Relaxed crystal structures

AgMgInSe3 (I-42d), relaxed in r2SCAN+rVV10:
{"group": "I-42d", "cell": {"a": 6.07, "c": 35.198}, "sites": [["Mg", "4a", 0, 0, 0], ["Mg", "4b", 0, 0, 0.5], ["Ag", "8c", 0, 0, 0.1701], ["In", "8c", 0, 0, 0.3342], ["Se", "8d", 0.2458, 0.25, 0.125], ["Se", "16e", 0.2576, 0.7593, 0.0399]]}

Mg2SeS (P3m1), relaxed in r2SCAN+rVV10:
{"group": "P3m1", "cell": {"a": 4.112, "c": 6.618}, "sites": [["Mg", "1a", 0, 0, 0], ["Mg", "1b", "1/3", "2/3", 0.4766], ["Se", "1a", 0, 0, 0.6109], ["S", "1b", "1/3", "2/3", 0.1069]]}
